Relaxed structures: Fd-3m YPt2(110) on R-3m CaCN2(01-12)

1 cell of YPt2(110) on 2 of CaCN2(01-12), with [1-10] along [01-1-1]; the film is strained by −0.3% and −3.9% in the plane and +2.4% along its normal. The learned potential PET-MAD placed the film on the substrate, for up to three pairs of terminations. DFT then relaxed up to 6 Å on each side of the interface, with the rest of the substrate held and the rest of the film rigid, and the same atoms of each slab alone.

The interface (14 C, 14 Ca, 28 N, 20 Pt and 10 Y atoms), relaxed in r2SCAN+rVV10:
86
Lattice="0 5.3789 0 -7.3338 0 0 0 0 46.08" pbc="T T F"
N -5.499 1.681 6.725
N -1.832 1.681 6.725
C -5.498 0.521 7.09
C -1.831 0.521 7.09
Ca -7.33 3.148 7.167
Ca -3.663 3.148 7.167
N -5.497 4.724 7.48
N -1.83 4.724 7.48
N -3.667 2.965 9.567
N 0 2.965 9.567
C -3.667 1.831 10.028
C 0 1.831 10.028
Ca -5.499 4.524 9.987
Ca -1.832 4.524 9.987
N -3.666 0.696 10.489
N 0.001 0.696 10.489
N -5.5 4.2 12.447
N -1.833 4.2 12.447
Ca -3.667 0.379 12.931
Ca 0 0.379 12.931
C -5.5 3.069 12.931
C -1.833 3.069 12.931
N -5.5 1.938 13.416
N -1.833 1.938 13.416
N -3.667 0.071 15.367
N 0 0.071 15.367
Ca -5.5 1.629 15.851
Ca -1.833 1.629 15.851
C -3.667 4.319 15.851
C 0 4.319 15.851
N -3.667 3.188 16.335
N 0 3.188 16.335
N -5.5 1.321 18.286
N -1.833 1.321 18.286
C -5.5 0.19 18.77
C -1.833 0.19 18.77
Ca -3.667 2.879 18.77
Ca 0 2.879 18.77
N -5.5 4.438 19.254
N -1.833 4.438 19.254
N -3.657 2.579 21.218
N -0.005 2.56 21.203
C -7.329 1.449 21.732
C -3.664 1.444 21.688
Ca -5.516 4.149 21.663
Ca -1.811 4.156 21.683
N -3.671 0.306 22.153
N -7.32 0.338 22.256
N -5.551 3.761 24.031
N -1.783 3.814 24.107
C -5.495 2.649 24.531
C -1.823 2.664 24.514
Ca -3.661 5.286 24.567
Ca -7.319 5.349 24.769
N -1.863 1.498 24.913
N -5.441 1.528 25.043
Pt -2.099 1.508 27.082
Pt -5.194 4.3 27.132
Y -4.922 1.619 27.363
Pt -7.311 0.23 28.289
Pt -0.048 2.939 28.317
Y -2.707 4.273 28.386
Pt -1.805 1.513 29.719
Pt -5.56 4.232 29.766
Y -6.256 1.548 30.871
Pt -3.629 0.201 31.114
Pt -3.6 2.901 31.093
Y -0.854 4.222 31.139
Pt -1.778 1.531 32.456
Pt -5.442 4.217 32.456
Pt -7.279 0.181 33.836
Y -4.543 1.529 33.837
Pt -7.275 2.872 33.839
Y -2.679 4.216 33.839
Pt -1.777 1.529 35.22
Pt -5.44 4.223 35.219
Y -6.337 1.521 36.483
Y -0.888 4.21 36.481
Pt -3.593 0.165 36.574
Pt -3.627 2.853 36.569
Pt -2.117 1.533 38.339
Pt -5.135 4.218 38.31
Pt -7.285 0.189 38.919
Pt -7.29 2.879 38.92
Y -4.712 1.531 39.34
Y -2.536 4.224 39.334

The strained slab of Fd-3m YPt2(110) alone (20 Pt and 10 Y atoms), relaxed in r2SCAN+rVV10:
30
Lattice="0 5.3789 0 -7.3338 0 0 0 0 25.6" pbc="T T F"
Pt -2.143 1.495 6.699
Pt -5.093 4.184 6.698
Y -4.671 1.495 7.758
Y -2.567 4.184 7.765
Pt -7.287 0.152 7.858
Pt -7.283 2.842 7.86
Pt -1.686 1.5 9.317
Pt -5.548 4.191 9.316
Pt -3.604 0.137 10.61
Pt -3.63 2.826 10.606
Y -6.343 1.491 10.656
Y -0.89 4.181 10.659
Pt -1.784 1.502 12.016
Pt -5.449 4.187 12.016
Pt -7.285 0.152 13.395
Y -4.55 1.5 13.397
Pt -7.282 2.843 13.399
Y -2.685 4.186 13.398
Pt -1.784 1.499 14.78
Pt -5.447 4.193 14.779
Y -6.344 1.492 16.042
Y -0.895 4.181 16.041
Pt -3.599 0.135 16.133
Pt -3.633 2.823 16.129
Pt -2.123 1.504 17.898
Pt -5.142 4.189 17.869
Pt -7.292 0.16 18.478
Pt -7.297 2.85 18.48
Y -4.718 1.502 18.899
Y -2.542 4.195 18.894

The interface (14 C, 14 Ca, 28 N, 20 Pt and 10 Y atoms), relaxed in r2SCAN+rVV10:
86
Lattice="0 5.3789 0 -7.3338 0 0 0 0 48" pbc="T T F"
N -5.499 1.681 7.279
N -1.832 1.681 7.279
C -5.498 0.521 7.644
C -1.831 0.521 7.644
Ca -7.33 3.148 7.721
Ca -3.663 3.148 7.721
N -5.497 4.724 8.034
N -1.83 4.724 8.034
N -3.667 2.965 10.121
N 0 2.965 10.121
Ca -5.499 4.524 10.541
Ca -1.832 4.524 10.541
C -3.667 1.831 10.582
C 0 1.831 10.582
N -3.666 0.696 11.043
N 0.001 0.696 11.043
N -5.5 4.2 13.001
N -1.833 4.2 13.001
Ca -3.667 0.379 13.486
Ca 0 0.379 13.486
C -5.5 3.069 13.486
C -1.833 3.069 13.486
N -5.5 1.938 13.97
N -1.833 1.938 13.97
N -3.667 0.071 15.921
N 0 0.071 15.921
Ca -5.5 1.629 16.405
Ca -1.833 1.629 16.405
C -3.667 4.319 16.405
C 0 4.319 16.405
N -3.667 3.188 16.889
N 0 3.188 16.889
N -5.5 1.321 18.84
N -1.833 1.321 18.84
C -5.5 0.19 19.324
C -1.833 0.19 19.324
Ca -3.667 2.879 19.324
Ca 0 2.879 19.324
N -5.5 4.438 19.808
N -1.833 4.438 19.808
N -7.317 2.562 21.768
N -3.69 2.613 21.76
C -3.658 1.462 22.181
Ca -1.81 4.115 22.24
Ca -5.533 4.19 22.215
C -0.022 1.444 22.283
N -3.625 0.309 22.604
N -0.063 0.327 22.788
N -5.486 3.95 24.633
N -1.825 3.812 24.703
C -5.492 2.763 24.92
Ca -3.643 0.081 24.977
N -5.491 1.566 25.193
C -1.835 2.705 25.221
Ca -7.313 0.012 25.345
N -1.849 1.584 25.74
Pt -5.105 1.301 27.358
Y -2.374 1.44 28.079
Y -4.579 4.075 28.532
Pt -7.295 0.016 28.558
Pt -7.138 2.753 28.688
Pt -1.971 4.024 29.487
Pt -5.359 1.209 29.933
Y -0.848 1.292 31.184
Pt -3.509 2.626 31.209
Y -6.274 3.95 31.324
Pt -3.498 5.304 31.296
Pt -1.603 3.94 32.528
Pt -5.351 1.288 32.611
Y -2.564 1.261 33.998
Pt -7.164 2.605 33.995
Y -4.428 3.954 33.997
Pt -7.16 5.296 33.998
Pt -5.285 1.268 35.297
Pt -1.607 3.951 35.438
Y -0.81 1.256 36.704
Pt -3.482 2.6 36.715
Y -6.224 3.947 36.728
Pt -3.501 5.283 36.705
Pt -5.403 1.26 37.991
Pt -2.154 3.959 38.587
Pt -7.312 2.629 39.221
Pt -7.317 5.288 39.225
Y -2.607 1.269 39.568
Y -4.743 3.96 39.823
Pt -5.16 1.27 40.613

The strained slab of Fd-3m YPt2(110) alone (20 Pt and 10 Y atoms), relaxed in r2SCAN+rVV10:
30
Lattice="0 5.3789 0 -7.3338 0 0 0 0 26.88" pbc="T T F"
Pt -5.307 1.265 6.83
Y -4.855 3.955 7.621
Y -2.737 1.265 7.896
Pt -0.094 2.625 8.216
Pt -0.096 5.285 8.215
Pt -2.288 3.953 8.741
Pt -5.502 1.264 9.439
Pt -3.531 2.608 10.685
Y -6.287 3.949 10.72
Pt -3.542 5.284 10.685
Y -0.875 1.26 10.755
Pt -1.681 3.954 12.031
Pt -5.338 1.263 12.106
Y -2.611 1.26 13.467
Pt -7.211 2.605 13.464
Y -4.476 3.953 13.466
Pt -7.207 5.296 13.468
Pt -5.332 1.268 14.766
Pt -1.654 3.95 14.907
Y -0.857 1.255 16.174
Pt -3.529 2.6 16.184
Y -6.271 3.946 16.198
Pt -3.547 5.282 16.174
Pt -5.45 1.26 17.46
Pt -2.201 3.958 18.057
Pt -0.026 2.628 18.691
Pt -0.03 5.287 18.694
Y -2.654 1.268 19.038
Y -4.79 3.959 19.293
Pt -5.207 1.269 20.082

The interface (14 C, 14 Ca, 28 N, 20 Pt and 10 Y atoms), relaxed in r2SCAN+rVV10:
86
Lattice="0 5.3789 0 -7.3338 0 0 0 0 46.08" pbc="T T F"
N -5.499 1.681 6.539
N -1.832 1.681 6.539
C -5.498 0.521 6.904
C -1.831 0.521 6.904
Ca -7.33 3.148 6.981
Ca -3.663 3.148 6.981
N -5.497 4.724 7.294
N -1.83 4.724 7.294
N -3.667 2.965 9.381
N 0 2.965 9.381
C -3.667 1.831 9.842
C 0 1.831 9.842
Ca -5.499 4.524 9.801
Ca -1.832 4.524 9.801
N -3.666 0.696 10.303
N 0.001 0.696 10.303
N -5.5 4.2 12.261
N -1.833 4.2 12.261
Ca -3.667 0.379 12.746
Ca 0 0.379 12.746
C -5.5 3.069 12.746
C -1.833 3.069 12.746
N -5.5 1.938 13.23
N -1.833 1.938 13.23
N -3.667 0.071 15.181
N 0 0.071 15.181
Ca -5.5 1.629 15.665
Ca -1.833 1.629 15.665
C -3.667 4.319 15.665
C 0 4.319 15.665
N -3.667 3.188 16.149
N 0 3.188 16.149
N -5.5 1.321 18.1
N -1.833 1.321 18.1
C -5.5 0.19 18.584
C -1.833 0.19 18.584
Ca -3.667 2.879 18.584
Ca 0 2.879 18.584
N -5.5 4.438 19.068
N -1.833 4.438 19.068
N -3.682 2.61 21.03
N -7.323 2.621 21.069
C -7.302 1.472 21.502
Ca -5.475 4.159 21.537
Ca -1.866 4.222 21.456
C -3.71 1.496 21.554
N -7.285 0.32 21.93
N -3.733 0.386 22.076
N -1.949 4.007 23.776
C -1.746 2.889 24.234
Ca -0.086 5.378 24.352
N -5.505 3.894 24.645
Ca -3.472 0.24 24.665
N -1.536 1.78 24.697
C -5.573 2.674 24.856
N -5.666 1.469 25.066
Y -0.577 2.295 27.068
Y -5.613 5.059 27.101
Pt -3.165 3.666 27.522
Pt -3.171 0.955 27.614
Pt -0.91 4.991 27.641
Pt -5.207 2.379 28.555
Pt -7.21 1.047 29.756
Pt -7.118 3.778 29.805
Y -2.433 2.428 30.018
Y -4.36 5.095 30.083
Pt -5.444 2.34 31.343
Pt -1.585 5.068 31.311
Pt -3.51 1.017 32.675
Y -0.774 2.366 32.676
Pt -3.506 3.709 32.678
Y -6.244 5.052 32.678
Pt -5.34 2.364 34.059
Pt -1.676 5.057 34.058
Pt -7.175 1.022 35.442
Y -2.561 2.364 35.434
Pt -7.175 3.71 35.441
Y -4.456 5.055 35.431
Pt -5.282 2.364 36.736
Pt -1.735 5.054 36.732
Pt -3.509 1.018 38.157
Pt -3.505 3.709 38.157
Y -0.905 2.362 38.393
Y -6.112 5.051 38.392
Pt -5.67 2.366 39.375
Pt -1.348 5.053 39.372

The strained slab of Fd-3m YPt2(110) alone (20 Pt and 10 Y atoms), relaxed in r2SCAN+rVV10:
30
Lattice="0 5.3789 0 -7.3338 0 0 0 0 25.6" pbc="T T F"
Y -0.904 2.399 6.761
Y -6.069 5.088 6.77
Pt -3.484 1.047 7.044
Pt -3.483 3.737 7.044
Pt -5.602 2.396 7.762
Pt -1.374 5.088 7.79
Pt -6.949 0.8 9.449
Pt -7.329 3.489 9.448
Y -2.584 2.259 9.542
Y -4.366 4.948 9.544
Pt -5.322 2.395 10.81
Pt -1.622 5.084 10.809
Pt -3.474 1.034 12.196
Y -0.739 2.382 12.198
Pt -3.47 3.725 12.2
Y -6.208 5.068 12.199
Pt -5.304 2.38 13.58
Pt -1.64 5.073 13.58
Pt -7.139 1.038 14.964
Y -2.525 2.38 14.955
Pt -7.139 3.727 14.963
Y -4.42 5.071 14.953
Pt -5.246 2.381 16.258
Pt -1.699 5.07 16.254
Pt -3.473 1.034 17.679
Pt -3.469 3.725 17.678
Y -0.869 2.378 17.915
Y -6.076 5.067 17.914
Pt -5.635 2.382 18.897
Pt -1.312 5.069 18.894
